Relaxed structures from a DFT study of Ir (Fm-3m); in biaxial tension in (111)

They can include metastable forms, forms that only their symmetry keeps from distorting, and reference structures, such as a clean host or a free molecule. Many lattices were held, and may come from another functional.

The crystal (Ir), relaxed in r2SCAN with its biaxial tensile strain held at 0.8% and its other strains free:
{"group": "R-3m", "cell": {"a": 2.739, "c": 6.63}, "sites": [["Ir", "3a", 0, 0, 0]]}

The crystal (Ir), relaxed in r2SCAN with its biaxial tensile strain held at 2% and its other strains free:
{"group": "R-3m", "cell": {"a": 2.772, "c": 6.589}, "sites": [["Ir", "3a", 0, 0, 0]]}

The crystal (Ir), relaxed in r2SCAN with its biaxial tensile strain held at 4% and its other strains free:
{"group": "R-3m", "cell": {"a": 2.826, "c": 6.524}, "sites": [["Ir", "3a", 0, 0, 0]]}

The crystal (Ir), relaxed in r2SCAN with its biaxial tensile strain held at 6% and its other strains free:
{"group": "R-3m", "cell": {"a": 2.881, "c": 6.457}, "sites": [["Ir", "3a", 0, 0, 0]]}

The crystal (Ir), relaxed in r2SCAN with its biaxial tensile strain held at 8% and its other strains free:
{"group": "R-3m", "cell": {"a": 2.935, "c": 6.388}, "sites": [["Ir", "3a", 0, 0, 0]]}

The crystal (Ir), relaxed in r2SCAN with its biaxial tensile strain held at 10% and its other strains free:
{"group": "R-3m", "cell": {"a": 2.99, "c": 6.316}, "sites": [["Ir", "3a", 0, 0, 0]]}

The crystal (Ir), relaxed in r2SCAN with its biaxial tensile strain held at 12% and its other strains free:
{"group": "R-3m", "cell": {"a": 3.044, "c": 6.233}, "sites": [["Ir", "3a", 0, 0, 0]]}

The crystal (Ir), relaxed in r2SCAN with its biaxial tensile strain held at 14% and its other strains free:
{"group": "R-3m", "cell": {"a": 3.098, "c": 6.139}, "sites": [["Ir", "3a", 0, 0, 0]]}

The crystal (Ir), relaxed in r2SCAN with its biaxial tensile strain held at 16% and its other strains free:
{"group": "R-3m", "cell": {"a": 3.153, "c": 6.027}, "sites": [["Ir", "3a", 0, 0, 0]]}

The crystal (Ir), relaxed in r2SCAN with its biaxial tensile strain held at 13.04% and its other strains free:
{"group": "R-3m", "cell": {"a": 3.072, "c": 6.184}, "sites": [["Ir", "3a", 0, 0, 0]]}

The crystal (Ir), relaxed in PBEsol with its biaxial tensile strain held at 0.8% and its other strains free:
{"group": "R-3m", "cell": {"a": 2.73, "c": 6.606}, "sites": [["Ir", "3a", 0, 0, 0]]}

The crystal (Ir), relaxed in PBEsol with its biaxial tensile strain held at 2% and its other strains free:
{"group": "R-3m", "cell": {"a": 2.762, "c": 6.565}, "sites": [["Ir", "3a", 0, 0, 0]]}

The crystal (Ir), relaxed in PBEsol with its biaxial tensile strain held at 4% and its other strains free:
{"group": "R-3m", "cell": {"a": 2.816, "c": 6.499}, "sites": [["Ir", "3a", 0, 0, 0]]}

The crystal (Ir), relaxed in PBEsol with its biaxial tensile strain held at 6% and its other strains free:
{"group": "R-3m", "cell": {"a": 2.871, "c": 6.434}, "sites": [["Ir", "3a", 0, 0, 0]]}

The crystal (Ir), relaxed in PBEsol with its biaxial tensile strain held at 8% and its other strains free:
{"group": "R-3m", "cell": {"a": 2.925, "c": 6.365}, "sites": [["Ir", "3a", 0, 0, 0]]}

The crystal (Ir), relaxed in PBEsol with its biaxial tensile strain held at 10% and its other strains free:
{"group": "R-3m", "cell": {"a": 2.979, "c": 6.293}, "sites": [["Ir", "3a", 0, 0, 0]]}

The crystal (Ir), relaxed in PBEsol with its biaxial tensile strain held at 12% and its other strains free:
{"group": "R-3m", "cell": {"a": 3.033, "c": 6.209}, "sites": [["Ir", "3a", 0, 0, 0]]}

The crystal (Ir), relaxed in PBEsol with its biaxial tensile strain held at 14% and its other strains free:
{"group": "R-3m", "cell": {"a": 3.087, "c": 6.114}, "sites": [["Ir", "3a", 0, 0, 0]]}

The crystal (Ir), relaxed in PBEsol with its biaxial tensile strain held at 16% and its other strains free:
{"group": "R-3m", "cell": {"a": 3.141, "c": 6.0}, "sites": [["Ir", "3a", 0, 0, 0]]}

The crystal (Ir), relaxed in PBEsol with its biaxial tensile strain held at 13.04% and its other strains free:
{"group": "R-3m", "cell": {"a": 3.061, "c": 6.16}, "sites": [["Ir", "3a", 0, 0, 0]]}

The crystal (Ir), relaxed in RPBE with its biaxial tensile strain held at 0.8% and its other strains free:
{"group": "R-3m", "cell": {"a": 2.769, "c": 6.703}, "sites": [["Ir", "3a", 0, 0, 0]]}

The crystal (Ir), relaxed in RPBE with its biaxial tensile strain held at 2% and its other strains free:
{"group": "R-3m", "cell": {"a": 2.802, "c": 6.662}, "sites": [["Ir", "3a", 0, 0, 0]]}

The crystal (Ir), relaxed in RPBE with its biaxial tensile strain held at 4% and its other strains free:
{"group": "R-3m", "cell": {"a": 2.857, "c": 6.598}, "sites": [["Ir", "3a", 0, 0, 0]]}

The crystal (Ir), relaxed in RPBE with its biaxial tensile strain held at 6% and its other strains free:
{"group": "R-3m", "cell": {"a": 2.912, "c": 6.533}, "sites": [["Ir", "3a", 0, 0, 0]]}

The crystal (Ir), relaxed in RPBE with its biaxial tensile strain held at 8% and its other strains free:
{"group": "R-3m", "cell": {"a": 2.967, "c": 6.464}, "sites": [["Ir", "3a", 0, 0, 0]]}

The crystal (Ir), relaxed in RPBE with its biaxial tensile strain held at 10% and its other strains free:
{"group": "R-3m", "cell": {"a": 3.022, "c": 6.393}, "sites": [["Ir", "3a", 0, 0, 0]]}

The crystal (Ir), relaxed in RPBE with its biaxial tensile strain held at 12% and its other strains free:
{"group": "R-3m", "cell": {"a": 3.077, "c": 6.311}, "sites": [["Ir", "3a", 0, 0, 0]]}

The crystal (Ir), relaxed in RPBE with its biaxial tensile strain held at 16% and its other strains free:
{"group": "R-3m", "cell": {"a": 3.187, "c": 6.11}, "sites": [["Ir", "3a", 0, 0, 0]]}

The crystal (Ir), relaxed in RPBE with its biaxial tensile strain held at 14% and its other strains free:
{"group": "R-3m", "cell": {"a": 3.132, "c": 6.218}, "sites": [["Ir", "3a", 0, 0, 0]]}

The crystal (Ir), relaxed in RPBE with its biaxial tensile strain held at 13.04% and its other strains free:
{"group": "R-3m", "cell": {"a": 3.106, "c": 6.263}, "sites": [["Ir", "3a", 0, 0, 0]]}
